Relaxed point defects in Al2SbAs (I-42d)

Each is one defect in a periodic cell, named by the atoms that it adds and removes. Nearby atoms may have rearranged, and its site needn't be the most stable one. Unless it was free, the lattice is the bulk crystal's, which may come from another functional.

Zn in place of one Al atom (Al47As24Sb24Zn, charge -1), relaxed in r2SCAN+rVV10:
96
Lattice="-8.8713 -8.8713 -5.8919 8.8713 -8.8713 -5.8919 5.9142 -5.9142 11.7837" pbc="T T T"
Sb 0.027 -17.722 -11.754
Zn 1.648 -16.257 -10.307
Sb 0.02 -14.799 -8.862
Al 1.504 -19.047 -7.373
Al 1.453 -13.163 -7.384
Al -4.433 -13.135 -7.356
Sb 2.963 -14.787 -5.907
As -5.914 -11.816 -5.887
As 0.01 -11.824 -5.885
As 5.909 -11.835 -5.882
Sb 2.965 -8.873 -5.895
Al 4.599 -19.23 -4.419
Al 1.331 -16.263 -4.433
Al -1.318 -13.31 -4.424
Al 4.586 -13.319 -4.425
Al -4.607 -10.331 -4.394
Al 1.322 -10.342 -4.414
Al 7.252 -10.333 -4.447
Al -1.336 -7.394 -4.416
Al 4.608 -7.393 -4.419
As 0.009 -14.789 -2.951
Sb -2.95 -11.835 -2.951
Sb 2.961 -17.741 -2.947
As 5.913 -14.787 -2.945
Sb 2.962 -11.826 -2.945
Sb 8.873 -11.817 -2.94
As -5.924 -8.864 -2.95
As -0.003 -8.868 -2.94
As 5.924 -8.875 -2.946
Sb -2.967 -5.911 -2.939
Sb 2.967 -5.909 -2.946
Al -1.473 -16.099 -1.471
Al 4.442 -16.111 -1.467
Al 1.485 -13.466 -1.475
Al 7.403 -13.464 -1.484
Al -1.485 -10.192 -1.468
Al 4.443 -10.186 -1.476
Al -4.446 -7.584 -1.487
Al 1.482 -7.546 -1.474
Al 7.415 -7.528 -1.495
Al -1.488 -4.271 -1.482
Al 4.457 -22.042 -1.45
As 2.965 -20.696 0.001
Sb 5.916 -17.752 -0.007
Sb 0.006 -17.742 -0.004
As -2.95 -14.782 0.009
As 2.961 -14.785 0.002
As 8.867 -14.789 0
Sb 0.009 -11.828 -0.001
Sb 5.924 -11.831 -0.007
Sb 11.823 -11.837 0.005
As -2.951 -8.864 0.012
As 2.961 -8.869 0.001
As 8.871 -8.871 -0.004
Sb 0.001 -5.905 -0.008
Sb 5.914 -5.924 -0.002
Al 4.293 -19.232 1.499
Al 1.629 -16.254 1.481
Al 7.55 -16.278 1.471
Al -1.629 -13.302 1.486
Al 4.29 -13.305 1.469
Al 10.193 -13.314 1.474
Al 1.641 -10.346 1.478
Al 7.557 -10.347 1.469
Al -1.627 -7.384 1.473
Al 4.277 -7.384 1.477
Al 1.634 -4.424 1.474
As 2.955 -17.735 2.943
As 8.873 -17.749 2.948
Sb 5.917 -14.791 2.95
As 2.967 -11.833 2.939
As 8.874 -11.829 2.947
Sb -0.001 -8.863 2.946
Sb 5.92 -8.866 2.947
Sb 0.001 -14.784 2.961
Sb 11.828 -14.777 2.952
As -2.957 -11.827 2.955
As 2.955 -5.906 2.951
Al 4.432 -16.424 4.429
Al 10.356 -16.433 4.413
Al 1.464 -13.115 4.431
Al 7.392 -13.148 4.42
Al -1.451 -10.524 4.429
Al 4.435 -10.505 4.416
Al 10.36 -10.511 4.42
Al 1.482 -7.236 4.423
Al 4.443 -4.592 4.424
Sb 2.949 -14.783 5.883
As -0.005 -11.831 5.898
As 5.909 -11.831 5.893
Sb 2.968 -8.866 5.901
Al 1.306 -10.362 7.343
Al 7.236 -10.349 7.362
Al 4.595 -7.389 7.372
As 5.921 -8.874 8.835
Al 7.366 -7.534 10.332
